Relaxed point defects in CdZn4Te4Se (Imm2)

Each is one defect in a periodic cell, named by the atoms that it adds and removes. Nearby atoms may have rearranged, and its site needn't be the most stable one. Unless it was free, the lattice is the bulk crystal's, which may come from another functional.

One Cd vacancy (Cd5Se6Te24Zn24), relaxed in r2SCAN+rVV10:
59
Lattice="-6.4557 10.7086 3.0486 -6.4557 -10.7086 -3.0486 -10.7594 10.7086 15.243" pbc="T T T"
Zn -8.614 -4.341 0.208
Te -12.919 1.951 1.605
Te -8.608 -2.185 1.722
Te -8.622 2.194 1.724
Te -4.296 2.189 1.729
Zn -10.823 -2.049 3.177
Zn -14.992 2.047 3.183
Zn -10.847 2.062 3.173
Zn -6.463 2.108 3.222
Zn -10.755 6.367 3.263
Zn -6.46 6.511 3.284
Se -10.749 0.003 4.544
Se -6.454 0.028 4.546
Te -6.45 8.745 4.669
Te -15.054 4.207 4.765
Te -10.766 4.205 4.773
Te -6.453 4.293 4.768
Te -10.749 8.522 4.778
Cd -12.907 -0.008 6.087
Zn -8.533 8.652 6.231
Zn -17.215 4.329 6.302
Zn -12.918 4.33 6.309
Zn -8.607 4.33 6.301
Zn -12.911 8.659 6.273
Se -8.616 10.705 7.601
Te -12.924 2.191 7.847
Te -17.222 6.495 7.81
Te -12.911 6.49 7.824
Te -8.597 6.49 7.813
Cd -15.066 10.707 9.149
Cd -10.761 10.709 9.165
Zn -15.064 1.959 9.403
Zn -19.368 6.359 9.36
Zn -15.069 6.37 9.356
Zn -10.756 6.379 9.355
Se -15.252 0.001 10.784
Te -15.072 4.211 10.868
Te -19.379 8.504 10.895
Te -15.047 8.506 10.897
Te -10.761 8.507 10.902
Te -15.04 12.907 10.9
Te -10.762 12.916 10.904
Zn -17.212 4.203 12.438
Zn -17.217 8.607 12.393
Zn -17.217 12.747 12.387
Zn -21.525 8.746 12.451
Zn -12.912 8.749 12.458
Zn -12.907 12.668 12.461
Se -17.209 10.684 13.712
Se -12.713 10.708 13.843
Te -17.211 6.413 13.923
Te -17.211 14.934 13.921
Te -12.905 14.917 13.93
Cd -19.465 10.713 15.15
Cd -14.962 10.707 15.156
Zn -19.377 15.054 15.452
Zn -15.063 15.051 15.464
Te -19.364 17.21 16.971
Te -15.067 17.213 16.973
